Relaxed structures from a DFT study of SOCl2 adsorbed on bare C54-TiSi2(001)

They can include metastable forms and reference structures, such as a clean host or a free molecule. Learned potentials proposed many of the starting structures, and made any amorphous part.

A slab (Cl2OSSi64Ti32), relaxed in r2SCAN+rVV10 with the first 48 atoms held:
100
Lattice="12.5473 0 0 -1.763 12.492 0 0 0 27" pbc="T T F"
Si 4.962 0.254 5
Ti 2.242 0.781 5
Si 12.07 1.307 5
Si 9.447 1.816 5
Ti 6.727 2.342 5
Si 4.008 2.869 5
Si 1.384 3.377 5
Ti 11.212 3.904 5
Si 8.493 4.43 5
Si 5.869 4.939 5
Ti 3.15 5.465 5
Si 0.43 5.992 5
Si 10.354 6.5 5
Ti 7.635 7.027 5
Si 4.915 7.553 5
Si 2.292 8.062 5
Ti -0.428 8.588 5
Si 9.4 9.115 5
Si 6.776 9.623 5
Ti 4.057 10.15 5
Si 1.337 10.676 5
Si -1.286 11.184 5
Ti 8.542 11.711 5
Si 5.822 12.238 5
Ti 0 0 7.127
Si 9.828 0.527 7.127
Si 7.204 1.035 7.127
Ti 4.485 1.562 7.127
Si 1.765 2.088 7.127
Si 11.689 2.596 7.127
Ti 8.97 3.123 7.127
Si 6.25 3.65 7.127
Si 3.627 4.158 7.127
Ti 0.907 4.684 7.127
Si 10.735 5.211 7.127
Si 8.112 5.719 7.127
Ti 5.392 6.246 7.127
Si 2.673 6.773 7.127
Si 0.049 7.281 7.127
Ti 9.877 7.808 7.127
Si 7.157 8.334 7.127
Si 4.534 8.842 7.127
Ti 1.815 9.369 7.127
Si -0.905 9.896 7.127
Si 9.019 10.404 7.127
Ti 6.299 10.931 7.127
Si 3.58 11.457 7.127
Si 0.956 11.965 7.127
Ti 6.257 0.013 9.247
Si 8.044 2.066 9.242
Ti -0.874 6.231 9.246
Si 6.296 7.313 9.246
Si 3.549 0.556 9.264
Si 0.886 1.082 9.262
Ti 10.748 1.559 9.304
Si 5.42 2.583 9.322
Ti 2.692 3.123 9.32
Si -0.039 3.666 9.307
Si 9.9 4.163 9.254
Ti 7.189 4.688 9.343
Si 4.485 5.168 9.29
Si 1.841 5.697 9.264
Si 8.958 6.777 9.257
Ti 3.612 7.817 9.317
Si 0.899 8.309 9.253
Si 10.816 8.819 9.319
Ti 8.079 9.375 9.3
Si 5.36 9.948 9.281
Si 2.723 10.422 9.261
Ti 0.032 10.92 9.325
Si 9.88 11.416 9.287
Si 7.234 11.966 9.258
Si 7.732 3.189 11.336
Si 6.682 6.226 11.345
Si -0.439 12.425 11.343
Si 11.277 0.103 11.36
Ti 8.548 0.774 11.392
Si 5.829 1.236 11.443
Si 10.282 3.031 11.354
Si -0.381 5.004 11.425
Ti 9.414 5.478 11.382
Si 4.122 6.371 11.384
Ti 1.409 6.989 11.384
Si 11.271 7.457 11.429
Si 8.671 7.972 11.351
Ti 5.787 8.631 11.378
Si 3.113 9.277 11.383
Si 0.572 9.445 11.352
Si 7.501 10.771 11.359
Si 4.917 11.271 11.433
Ti 2.23 11.756 11.378
Si 3.2 1.831 11.495
Si 2.268 4.452 11.479
Ti 0.389 2.341 11.572
Ti 5.041 3.912 11.57
Ti 10.377 10.122 11.578
S 2.234 2.997 13.307
O 0.653 2.499 13.449
Cl 5.305 3.958 13.828
Cl 10.446 10.099 13.836

A slab (Cl2OSSi64Ti32), relaxed in r2SCAN+rVV10 with the first 48 atoms held:
100
Lattice="12.5473 0 0 -1.763 12.492 0 0 0 27" pbc="T T F"
Si 4.962 0.254 5
Ti 2.242 0.781 5
Si 12.07 1.307 5
Si 9.447 1.816 5
Ti 6.727 2.342 5
Si 4.008 2.869 5
Si 1.384 3.377 5
Ti 11.212 3.904 5
Si 8.493 4.43 5
Si 5.869 4.939 5
Ti 3.15 5.465 5
Si 0.43 5.992 5
Si 10.354 6.5 5
Ti 7.635 7.027 5
Si 4.915 7.553 5
Si 2.292 8.062 5
Ti -0.428 8.588 5
Si 9.4 9.115 5
Si 6.776 9.623 5
Ti 4.057 10.15 5
Si 1.337 10.676 5
Si -1.286 11.184 5
Ti 8.542 11.711 5
Si 5.822 12.238 5
Ti 0 0 7.127
Si 9.828 0.527 7.127
Si 7.204 1.035 7.127
Ti 4.485 1.562 7.127
Si 1.765 2.088 7.127
Si 11.689 2.596 7.127
Ti 8.97 3.123 7.127
Si 6.25 3.65 7.127
Si 3.627 4.158 7.127
Ti 0.907 4.684 7.127
Si 10.735 5.211 7.127
Si 8.112 5.719 7.127
Ti 5.392 6.246 7.127
Si 2.673 6.773 7.127
Si 0.049 7.281 7.127
Ti 9.877 7.808 7.127
Si 7.157 8.334 7.127
Si 4.534 8.842 7.127
Ti 1.815 9.369 7.127
Si -0.905 9.896 7.127
Si 9.019 10.404 7.127
Ti 6.299 10.931 7.127
Si 3.58 11.457 7.127
Si 0.956 11.965 7.127
Si 3.557 0.539 9.249
Si 8.072 2.069 9.25
Si 6.294 7.319 9.241
Si 0.889 8.327 9.23
Ti 8.082 9.376 9.241
Si 9.884 11.42 9.237
Ti 4.52 12.484 9.241
Si 0.901 1.075 9.287
Si 5.435 2.549 9.3
Si -0.034 3.641 9.304
Si 9.895 4.176 9.254
Si 4.472 5.193 9.325
Si 1.817 5.679 9.252
Ti -0.88 6.248 9.274
Si 8.947 6.822 9.296
Ti 3.604 7.818 9.299
Si 10.811 8.832 9.273
Si 5.369 9.922 9.283
Si 2.738 10.407 9.256
Ti 0.034 10.933 9.318
Si 7.242 11.923 9.28
Ti 10.741 1.561 9.354
Ti 2.705 3.127 9.368
Ti 7.203 4.673 9.375
Si 11.252 0.026 11.328
Si 6.811 6.237 11.329
Ti 1.388 7.003 11.317
Ti 8.558 0.747 11.367
Si 5.834 1.227 11.406
Si 10.158 3.071 11.37
Si -0.34 4.888 11.391
Ti 9.427 5.523 11.385
Si 4.287 6.471 11.389
Si 11.168 7.594 11.373
Ti 5.825 8.628 11.41
Si 3.133 9.273 11.375
Si 0.575 9.445 11.375
Ti 10.404 10.145 11.401
Si 7.653 10.585 11.448
Si 4.994 11.22 11.393
Ti 2.242 11.731 11.352
Si -0.482 12.38 11.373
Si 3.198 1.74 11.491
Si 7.628 3.159 11.466
Ti 5.049 3.843 11.509
Si 8.555 8.221 11.47
Ti 0.348 2.33 11.572
Si 2.273 4.329 11.591
O 2.84 5.909 12.233
S 3.304 3.189 13.23
Cl 6.771 3.954 13.501
Cl -0.11 2.154 13.803

A slab (Cl2OSSi64Ti32), relaxed in r2SCAN+rVV10 with the first 48 atoms held:
100
Lattice="12.5473 0 0 -1.763 12.492 0 0 0 27" pbc="T T F"
Si 4.962 0.254 5
Ti 2.242 0.781 5
Si 12.07 1.307 5
Si 9.447 1.816 5
Ti 6.727 2.342 5
Si 4.008 2.869 5
Si 1.384 3.377 5
Ti 11.212 3.904 5
Si 8.493 4.43 5
Si 5.869 4.939 5
Ti 3.15 5.465 5
Si 0.43 5.992 5
Si 10.354 6.5 5
Ti 7.635 7.027 5
Si 4.915 7.553 5
Si 2.292 8.062 5
Ti -0.428 8.588 5
Si 9.4 9.115 5
Si 6.776 9.623 5
Ti 4.057 10.15 5
Si 1.337 10.676 5
Si -1.286 11.184 5
Ti 8.542 11.711 5
Si 5.822 12.238 5
Ti 0 0 7.127
Si 9.828 0.527 7.127
Si 7.204 1.035 7.127
Ti 4.485 1.562 7.127
Si 1.765 2.088 7.127
Si 11.689 2.596 7.127
Ti 8.97 3.123 7.127
Si 6.25 3.65 7.127
Si 3.627 4.158 7.127
Ti 0.907 4.684 7.127
Si 10.735 5.211 7.127
Si 8.112 5.719 7.127
Ti 5.392 6.246 7.127
Si 2.673 6.773 7.127
Si 0.049 7.281 7.127
Ti 9.877 7.808 7.127
Si 7.157 8.334 7.127
Si 4.534 8.842 7.127
Ti 1.815 9.369 7.127
Si -0.905 9.896 7.127
Si 9.019 10.404 7.127
Ti 6.299 10.931 7.127
Si 3.58 11.457 7.127
Si 0.956 11.965 7.127
Si 8.037 2.09 9.247
Ti 2.715 3.125 9.242
Si 10.807 8.854 9.241
Ti 8.109 9.35 9.243
Si 9.883 11.475 9.249
Ti 6.272 -0.001 9.294
Si 3.549 0.543 9.32
Si 0.953 1.046 9.275
Si 5.404 2.595 9.259
Si -0.021 3.619 9.268
Si 9.897 4.163 9.285
Ti 7.19 4.686 9.332
Si 4.477 5.203 9.259
Si 1.839 5.669 9.293
Ti -0.877 6.245 9.317
Si 8.95 6.775 9.31
Si 6.316 7.299 9.254
Ti 3.597 7.81 9.302
Si 0.914 8.323 9.258
Si 5.349 9.911 9.284
Si 2.725 10.44 9.293
Ti 0.029 10.934 9.309
Si 7.226 11.94 9.293
Ti 10.726 1.544 9.354
Si -0.366 4.808 11.338
Si 6.609 6.14 11.342
Ti 10.29 10.185 11.337
Si 7.454 10.555 11.345
Ti 8.458 0.773 11.356
Si 5.752 1.419 11.352
Si 3.13 1.891 11.429
Si 7.733 3.219 11.36
Ti 4.944 3.893 11.402
Si 2.257 4.359 11.44
Si 4.026 6.353 11.371
Ti 1.382 6.997 11.383
Si 11.103 7.721 11.357
Si 8.513 8.035 11.409
Ti 5.784 8.582 11.421
Si 3.1 9.23 11.384
Si 0.519 9.453 11.352
Si 5.013 11.129 11.422
Si -0.562 12.324 11.354
Si 11.285 0.307 11.508
Ti 0.477 2.351 11.492
Si 10.32 2.915 11.481
Ti 9.443 5.45 11.557
Ti 2.243 11.743 11.59
O 8.718 11.379 12.235
S 11.229 1.758 13.234
Cl 9.42 5.423 13.824
Cl 2.155 11.735 13.847

A slab (Cl2OSSi64Ti32), relaxed in r2SCAN+rVV10 with the first 48 atoms held:
100
Lattice="12.5473 0 0 -1.763 12.492 0 0 0 27" pbc="T T F"
Si 4.962 0.254 5
Ti 2.242 0.781 5
Si 12.07 1.307 5
Si 9.447 1.816 5
Ti 6.727 2.342 5
Si 4.008 2.869 5
Si 1.384 3.377 5
Ti 11.212 3.904 5
Si 8.493 4.43 5
Si 5.869 4.939 5
Ti 3.15 5.465 5
Si 0.43 5.992 5
Si 10.354 6.5 5
Ti 7.635 7.027 5
Si 4.915 7.553 5
Si 2.292 8.062 5
Ti -0.428 8.588 5
Si 9.4 9.115 5
Si 6.776 9.623 5
Ti 4.057 10.15 5
Si 1.337 10.676 5
Si -1.286 11.184 5
Ti 8.542 11.711 5
Si 5.822 12.238 5
Ti 0 0 7.127
Si 9.828 0.527 7.127
Si 7.204 1.035 7.127
Ti 4.485 1.562 7.127
Si 1.765 2.088 7.127
Si 11.689 2.596 7.127
Ti 8.97 3.123 7.127
Si 6.25 3.65 7.127
Si 3.627 4.158 7.127
Ti 0.907 4.684 7.127
Si 10.735 5.211 7.127
Si 8.112 5.719 7.127
Ti 5.392 6.246 7.127
Si 2.673 6.773 7.127
Si 0.049 7.281 7.127
Ti 9.877 7.808 7.127
Si 7.157 8.334 7.127
Si 4.534 8.842 7.127
Ti 1.815 9.369 7.127
Si -0.905 9.896 7.127
Si 9.019 10.404 7.127
Ti 6.299 10.931 7.127
Si 3.58 11.457 7.127
Si 0.956 11.965 7.127
Si 3.565 0.519 9.249
Ti 11.654 6.258 9.23
Ti 4.509 12.49 9.243
Si 0.915 1.044 9.269
Ti 10.76 1.571 9.325
Si 8.043 2.074 9.252
Si 5.417 2.571 9.322
Ti 2.695 3.122 9.334
Si -0.038 3.703 9.321
Si 9.886 4.176 9.25
Ti 7.177 4.683 9.345
Si 4.476 5.173 9.291
Si 1.834 5.727 9.251
Si 8.945 6.783 9.254
Si 6.299 7.303 9.253
Ti 3.62 7.81 9.31
Si 0.891 8.311 9.255
Si 10.812 8.831 9.314
Ti 8.076 9.377 9.31
Si 5.362 9.94 9.283
Si 2.734 10.408 9.26
Ti 0.032 10.912 9.309
Si 9.89 11.408 9.288
Si 7.243 11.966 9.261
Si 3.262 1.667 11.345
Si 11.274 0.091 11.367
Ti 8.547 0.78 11.396
Si 5.867 1.198 11.449
Si 10.309 3.068 11.36
Si 7.726 3.21 11.356
Si 2.066 4.532 11.369
Ti 9.41 5.487 11.385
Si 6.661 6.193 11.362
Si 4.093 6.362 11.379
Ti 1.362 6.994 11.405
Si 11.243 7.482 11.421
Si 8.655 7.963 11.352
Ti 5.787 8.617 11.382
Si 3.114 9.239 11.375
Si 0.558 9.463 11.351
Si 7.477 10.776 11.37
Si 4.928 11.27 11.444
Ti 2.259 11.712 11.396
Si -0.449 12.371 11.366
Ti 0.457 2.362 11.473
Si -0.47 5.081 11.461
Ti 4.954 3.872 11.566
Ti 10.368 10.12 11.594
S 0.756 3.117 13.508
Cl 4.92 3.818 13.816
Cl 10.379 10.074 13.848
O 0.73 4.274 14.452

A slab (Cl2OSSi64Ti32), relaxed in r2SCAN+rVV10 with the first 48 atoms held:
100
Lattice="12.5473 0 0 -1.763 12.492 0 0 0 27" pbc="T T F"
Si 4.962 0.254 5
Ti 2.242 0.781 5
Si 12.07 1.307 5
Si 9.447 1.816 5
Ti 6.727 2.342 5
Si 4.008 2.869 5
Si 1.384 3.377 5
Ti 11.212 3.904 5
Si 8.493 4.43 5
Si 5.869 4.939 5
Ti 3.15 5.465 5
Si 0.43 5.992 5
Si 10.354 6.5 5
Ti 7.635 7.027 5
Si 4.915 7.553 5
Si 2.292 8.062 5
Ti -0.428 8.588 5
Si 9.4 9.115 5
Si 6.776 9.623 5
Ti 4.057 10.15 5
Si 1.337 10.676 5
Si -1.286 11.184 5
Ti 8.542 11.711 5
Si 5.822 12.238 5
Ti 0 0 7.127
Si 9.828 0.527 7.127
Si 7.204 1.035 7.127
Ti 4.485 1.562 7.127
Si 1.765 2.088 7.127
Si 11.689 2.596 7.127
Ti 8.97 3.123 7.127
Si 6.25 3.65 7.127
Si 3.627 4.158 7.127
Ti 0.907 4.684 7.127
Si 10.735 5.211 7.127
Si 8.112 5.719 7.127
Ti 5.392 6.246 7.127
Si 2.673 6.773 7.127
Si 0.049 7.281 7.127
Ti 9.877 7.808 7.127
Si 7.157 8.334 7.127
Si 4.534 8.842 7.127
Ti 1.815 9.369 7.127
Si -0.905 9.896 7.127
Si 9.019 10.404 7.127
Ti 6.299 10.931 7.127
Si 3.58 11.457 7.127
Si 0.956 11.965 7.127
Si 3.579 0.513 9.245
Si 9.871 4.184 9.245
Ti 11.649 6.27 9.238
Ti 8.093 9.357 9.249
Si 0.939 0.998 9.293
Si 8.072 2.051 9.285
Si 5.395 2.616 9.286
Si -0.04 3.713 9.329
Ti 7.182 4.686 9.316
Si 4.457 5.213 9.304
Si 1.822 5.758 9.251
Si 8.928 6.806 9.282
Si 6.311 7.301 9.252
Ti 3.602 7.818 9.277
Si 0.87 8.345 9.28
Si 10.824 8.826 9.285
Si 5.377 9.884 9.258
Si 2.755 10.39 9.267
Ti 0.04 10.917 9.259
Si 9.877 11.411 9.253
Si 7.246 11.933 9.325
Ti 4.516 12.483 9.3
Ti 10.771 1.557 9.365
Ti 2.68 3.13 9.357
Si 6.656 6.148 11.345
Si 5.058 11.062 11.348
Si 11.339 0.052 11.356
Si 5.767 1.409 11.358
Si 3.174 1.613 11.353
Si 10.326 3.11 11.361
Si 7.724 3.239 11.361
Si 2.071 4.59 11.364
Ti 9.381 5.487 11.391
Si 4.073 6.468 11.39
Ti 1.343 7.042 11.421
Si 11.179 7.511 11.406
Si 8.567 8.096 11.423
Ti 5.826 8.587 11.408
Si 3.084 9.183 11.385
Si 0.516 9.628 11.404
Ti 10.363 10.11 11.437
Si 7.665 10.575 11.439
Ti 2.301 11.707 11.389
Si -0.406 12.204 11.431
Ti 0.473 2.341 11.464
Si -0.479 5.1 11.48
Ti 8.54 0.752 11.569
Ti 4.925 3.905 11.561
S 0.603 2.924 13.527
Cl 8.714 0.76 13.814
Cl 4.769 3.878 13.805
O 0.593 3.868 14.671

A slab (Cl2OSSi64Ti32), relaxed in r2SCAN+rVV10 with the first 48 atoms held:
100
Lattice="12.5473 0 0 -1.763 12.492 0 0 0 27" pbc="T T F"
Si 4.962 0.254 5
Ti 2.242 0.781 5
Si 12.07 1.307 5
Si 9.447 1.816 5
Ti 6.727 2.342 5
Si 4.008 2.869 5
Si 1.384 3.377 5
Ti 11.212 3.904 5
Si 8.493 4.43 5
Si 5.869 4.939 5
Ti 3.15 5.465 5
Si 0.43 5.992 5
Si 10.354 6.5 5
Ti 7.635 7.027 5
Si 4.915 7.553 5
Si 2.292 8.062 5
Ti -0.428 8.588 5
Si 9.4 9.115 5
Si 6.776 9.623 5
Ti 4.057 10.15 5
Si 1.337 10.676 5
Si -1.286 11.184 5
Ti 8.542 11.711 5
Si 5.822 12.238 5
Ti 0 0 7.127
Si 9.828 0.527 7.127
Si 7.204 1.035 7.127
Ti 4.485 1.562 7.127
Si 1.765 2.088 7.127
Si 11.689 2.596 7.127
Ti 8.97 3.123 7.127
Si 6.25 3.65 7.127
Si 3.627 4.158 7.127
Ti 0.907 4.684 7.127
Si 10.735 5.211 7.127
Si 8.112 5.719 7.127
Ti 5.392 6.246 7.127
Si 2.673 6.773 7.127
Si 0.049 7.281 7.127
Ti 9.877 7.808 7.127
Si 7.157 8.334 7.127
Si 4.534 8.842 7.127
Ti 1.815 9.369 7.127
Si -0.905 9.896 7.127
Si 9.019 10.404 7.127
Ti 6.299 10.931 7.127
Si 3.58 11.457 7.127
Si 0.956 11.965 7.127
Ti 10.743 1.566 9.242
Si -0.004 3.611 9.243
Si 10.791 8.867 9.246
Ti 6.274 0.001 9.324
Si 3.568 0.504 9.296
Si 0.937 1.032 9.261
Si 8.022 2.121 9.282
Si 5.394 2.617 9.253
Ti 2.702 3.12 9.286
Si 9.908 4.116 9.289
Ti 7.182 4.689 9.257
Si 4.462 5.228 9.266
Si 1.822 5.74 9.298
Ti 11.648 6.242 9.345
Si 8.957 6.752 9.252
Si 6.337 7.257 9.303
Ti 3.616 7.801 9.318
Si 0.901 8.321 9.293
Ti 8.108 9.377 9.337
Si 5.398 9.854 9.261
Si 2.731 10.393 9.298
Ti 0.021 10.932 9.293
Si 9.847 11.511 9.281
Si 7.204 11.995 9.253
Si -0.386 4.715 11.332
Si 4.995 11.005 11.345
Si 11.177 0.355 11.443
Ti 8.457 0.809 11.399
Si 5.753 1.486 11.352
Si 3.191 1.727 11.381
Ti 0.499 2.327 11.411
Si 7.654 3.422 11.41
Ti 4.886 3.926 11.385
Si 2.191 4.503 11.385
Ti 9.462 5.429 11.379
Si 6.656 5.93 11.421
Si 11.103 7.765 11.353
Si 8.567 7.85 11.364
Si 0.532 9.536 11.375
Ti 10.282 10.197 11.366
Si 7.575 10.88 11.365
Si -0.522 12.312 11.354
Si 10.309 2.764 11.451
Si 4.024 6.467 11.485
Si 3.132 9.082 11.486
Ti 1.272 7.006 11.569
Ti 5.892 8.571 11.562
Ti 2.285 11.663 11.575
S 4.072 7.923 13.317
O 5.65 8.435 13.443
Cl 1.022 6.901 13.826
Cl 2.365 11.685 13.837

A slab (Cl2OSSi64Ti32), relaxed in r2SCAN+rVV10 with the first 48 atoms held:
100
Lattice="12.5473 0 0 -1.763 12.492 0 0 0 27" pbc="T T F"
Si 4.962 0.254 5
Ti 2.242 0.781 5
Si 12.07 1.307 5
Si 9.447 1.816 5
Ti 6.727 2.342 5
Si 4.008 2.869 5
Si 1.384 3.377 5
Ti 11.212 3.904 5
Si 8.493 4.43 5
Si 5.869 4.939 5
Ti 3.15 5.465 5
Si 0.43 5.992 5
Si 10.354 6.5 5
Ti 7.635 7.027 5
Si 4.915 7.553 5
Si 2.292 8.062 5
Ti -0.428 8.588 5
Si 9.4 9.115 5
Si 6.776 9.623 5
Ti 4.057 10.15 5
Si 1.337 10.676 5
Si -1.286 11.184 5
Ti 8.542 11.711 5
Si 5.822 12.238 5
Ti 0 0 7.127
Si 9.828 0.527 7.127
Si 7.204 1.035 7.127
Ti 4.485 1.562 7.127
Si 1.765 2.088 7.127
Si 11.689 2.596 7.127
Ti 8.97 3.123 7.127
Si 6.25 3.65 7.127
Si 3.627 4.158 7.127
Ti 0.907 4.684 7.127
Si 10.735 5.211 7.127
Si 8.112 5.719 7.127
Ti 5.392 6.246 7.127
Si 2.673 6.773 7.127
Si 0.049 7.281 7.127
Ti 9.877 7.808 7.127
Si 7.157 8.334 7.127
Si 4.534 8.842 7.127
Ti 1.815 9.369 7.127
Si -0.905 9.896 7.127
Si 9.019 10.404 7.127
Ti 6.299 10.931 7.127
Si 3.58 11.457 7.127
Si 0.956 11.965 7.127
Ti 3.586 7.836 9.227
Si 10.8 8.846 9.241
Ti 0.029 10.901 9.234
Si 9.87 11.424 9.244
Si 3.597 0.484 9.274
Si 0.929 0.987 9.309
Ti 10.753 1.545 9.3
Si 8.039 2.106 9.263
Si 5.378 2.588 9.316
Si -0.001 3.612 9.287
Si 9.884 4.196 9.272
Ti 7.16 4.708 9.316
Si 1.843 5.713 9.266
Ti -0.855 6.232 9.326
Si 8.948 6.759 9.294
Si 6.325 7.306 9.271
Si 0.877 8.358 9.275
Ti 8.091 9.37 9.278
Si 5.361 9.913 9.273
Si 2.764 10.375 9.263
Si 7.238 11.953 9.252
Ti 4.514 12.482 9.28
Ti 2.706 3.107 9.361
Si 4.448 5.279 9.357
Si 11.331 0.086 11.327
Si 2.879 1.495 11.338
Si 10.279 3.02 11.329
Si 11.15 7.704 11.331
Ti 8.642 0.81 11.379
Si 6.101 1.395 11.385
Si 7.747 3.28 11.385
Si -0.279 4.793 11.384
Si 6.481 6.125 11.384
Ti 1.348 7.028 11.365
Si 8.548 7.978 11.37
Ti 5.869 8.643 11.415
Si 3.109 9.121 11.415
Si 0.529 9.638 11.411
Ti 10.321 10.123 11.396
Si 7.631 10.779 11.367
Si 5.1 11.177 11.383
Ti 2.315 11.648 11.413
Ti 4.933 3.929 11.481
Si 3.936 6.834 11.521
Si -0.428 12.059 11.456
Ti 0.389 2.277 11.576
Si 2.297 4.591 11.552
Ti 9.436 5.475 11.573
O 3.485 4.205 12.65
S 4.48 1.164 12.883
Cl 0.502 2.247 13.828
Cl 9.421 5.497 13.83

A slab (Cl2OSSi64Ti32), relaxed in r2SCAN+rVV10 with the first 48 atoms held:
100
Lattice="12.5473 0 0 -1.763 12.492 0 0 0 27" pbc="T T F"
Si 4.962 0.254 5
Ti 2.242 0.781 5
Si 12.07 1.307 5
Si 9.447 1.816 5
Ti 6.727 2.342 5
Si 4.008 2.869 5
Si 1.384 3.377 5
Ti 11.212 3.904 5
Si 8.493 4.43 5
Si 5.869 4.939 5
Ti 3.15 5.465 5
Si 0.43 5.992 5
Si 10.354 6.5 5
Ti 7.635 7.027 5
Si 4.915 7.553 5
Si 2.292 8.062 5
Ti -0.428 8.588 5
Si 9.4 9.115 5
Si 6.776 9.623 5
Ti 4.057 10.15 5
Si 1.337 10.676 5
Si -1.286 11.184 5
Ti 8.542 11.711 5
Si 5.822 12.238 5
Ti 0 0 7.127
Si 9.828 0.527 7.127
Si 7.204 1.035 7.127
Ti 4.485 1.562 7.127
Si 1.765 2.088 7.127
Si 11.689 2.596 7.127
Ti 8.97 3.123 7.127
Si 6.25 3.65 7.127
Si 3.627 4.158 7.127
Ti 0.907 4.684 7.127
Si 10.735 5.211 7.127
Si 8.112 5.719 7.127
Ti 5.392 6.246 7.127
Si 2.673 6.773 7.127
Si 0.049 7.281 7.127
Ti 9.877 7.808 7.127
Si 7.157 8.334 7.127
Si 4.534 8.842 7.127
Ti 1.815 9.369 7.127
Si -0.905 9.896 7.127
Si 9.019 10.404 7.127
Ti 6.299 10.931 7.127
Si 3.58 11.457 7.127
Si 0.956 11.965 7.127
Si 8.048 2.088 9.25
Ti -0.878 6.234 9.241
Si 8.949 6.752 9.245
Si 7.228 11.974 9.232
Ti 6.284 0.023 9.272
Si 3.556 0.562 9.286
Si 0.897 1.042 9.264
Ti 10.761 1.569 9.305
Si 5.414 2.583 9.262
Ti 2.697 3.124 9.284
Si -0.03 3.685 9.292
Si 9.903 4.176 9.253
Ti 7.169 4.682 9.309
Si 4.482 5.202 9.257
Si 1.839 5.7 9.281
Si 6.306 7.303 9.281
Ti 3.605 7.808 9.332
Si 0.93 8.309 9.278
Si 10.783 8.801 9.319
Ti 8.075 9.373 9.338
Si 5.386 9.921 9.289
Si 2.687 10.431 9.266
Ti 0.026 10.93 9.318
Si 9.877 11.425 9.285
Ti 8.608 0.82 11.345
Si 8.654 7.896 11.331
Si 0.171 9.375 11.31
Si 3.402 9.358 11.295
Si 7.499 10.864 11.342
Si 11.289 0.133 11.363
Si 3.256 1.809 11.398
Ti 0.432 2.357 11.393
Si 10.273 3.01 11.366
Si 7.705 3.241 11.379
Ti 4.976 3.868 11.373
Si 2.162 4.469 11.398
Si -0.415 4.992 11.435
Ti 9.411 5.464 11.399
Si 6.661 6.115 11.37
Si 4.102 6.314 11.371
Ti 1.381 7.025 11.424
Ti 2.219 11.709 11.448
Si -0.451 12.404 11.366
Si 5.774 1.287 11.468
Si 11.237 7.363 11.493
Si 4.914 11.314 11.477
Ti 5.892 8.658 11.55
Ti 10.245 10.103 11.575
O 3.9 12.354 12.581
S 1.79 9.328 12.846
Cl 5.9 8.663 13.816
Cl 10.284 10.062 13.831

A slab (Cl2OSSi64Ti32), relaxed in rev-vdW-DF2 with the first 48 atoms held:
100
Lattice="12.6175 0 0 -1.7729 12.5619 0 0 0 27.1512" pbc="T T F"
Si 4.99 0.255 5.028
Ti 2.255 0.785 5.028
Si 12.138 1.314 5.028
Si 9.5 1.826 5.028
Ti 6.765 2.355 5.028
Si 4.03 2.885 5.028
Si 1.392 3.396 5.028
Ti 11.275 3.926 5.028
Si 8.541 4.455 5.028
Si 5.902 4.967 5.028
Ti 3.168 5.496 5.028
Si 0.432 6.026 5.028
Si 10.412 6.536 5.028
Ti 7.678 7.066 5.028
Si 4.942 7.595 5.028
Si 2.305 8.107 5.028
Ti -0.43 8.636 5.028
Si 9.453 9.166 5.028
Si 6.814 9.677 5.028
Ti 4.08 10.207 5.028
Si 1.344 10.736 5.028
Si -1.293 11.247 5.028
Ti 8.59 11.777 5.028
Si 5.855 12.306 5.028
Ti 0 0 7.167
Si 9.883 0.53 7.167
Si 7.244 1.041 7.167
Ti 4.51 1.571 7.167
Si 1.775 2.1 7.167
Si 11.755 2.611 7.167
Ti 9.02 3.141 7.167
Si 6.285 3.67 7.167
Si 3.647 4.181 7.167
Ti 0.912 4.71 7.167
Si 10.795 5.24 7.167
Si 8.157 5.751 7.167
Ti 5.422 6.281 7.167
Si 2.688 6.811 7.167
Si 0.049 7.322 7.167
Ti 9.932 7.852 7.167
Si 7.197 8.381 7.167
Si 4.559 8.892 7.167
Ti 1.825 9.421 7.167
Si -0.91 9.951 7.167
Si 9.069 10.462 7.167
Ti 6.334 10.992 7.167
Si 3.6 11.521 7.167
Si 0.961 12.032 7.167
Si 3.629 0.494 9.33
Ti 10.809 1.558 9.346
Si 8.094 2.125 9.313
Si 0.005 3.641 9.341
Si 9.939 4.215 9.327
Si 1.848 5.744 9.314
Si 9.006 6.793 9.346
Si 6.356 7.339 9.322
Ti 3.608 7.876 9.284
Si 0.89 8.402 9.321
Si 10.85 8.891 9.296
Ti 8.138 9.424 9.333
Si 5.403 9.964 9.322
Si 2.772 10.429 9.31
Ti 0.027 10.965 9.287
Si 9.931 11.497 9.297
Si 7.267 12.021 9.301
Ti 4.541 12.552 9.338
Si 0.922 1 9.358
Si 5.393 2.611 9.354
Ti 2.72 3.126 9.407
Ti 7.204 4.733 9.359
Si 4.48 5.306 9.4
Ti -0.862 6.269 9.373
Si 11.38 0.107 11.4
Ti 8.674 0.813 11.422
Si 6.112 1.427 11.437
Si 2.899 1.527 11.405
Si 10.326 3.015 11.401
Ti 1.358 7.064 11.415
Si 11.22 7.742 11.406
Si 8.6 8.018 11.436
Ti 10.38 10.186 11.443
Si 7.662 10.843 11.433
Si 5.103 11.213 11.45
Si 7.782 3.315 11.456
Ti 4.963 3.953 11.521
Si -0.317 4.835 11.451
Si 6.53 6.144 11.45
Ti 5.906 8.677 11.461
Si 3.133 9.192 11.483
Si 0.535 9.677 11.466
Ti 2.323 11.715 11.462
Si -0.439 12.154 11.51
Ti 0.392 2.305 11.625
Si 2.28 4.593 11.607
Ti 9.493 5.501 11.627
Si 3.946 6.898 11.619
O 3.521 4.244 12.689
S 4.493 1.136 12.958
Cl 0.507 2.278 13.882
Cl 9.474 5.519 13.887
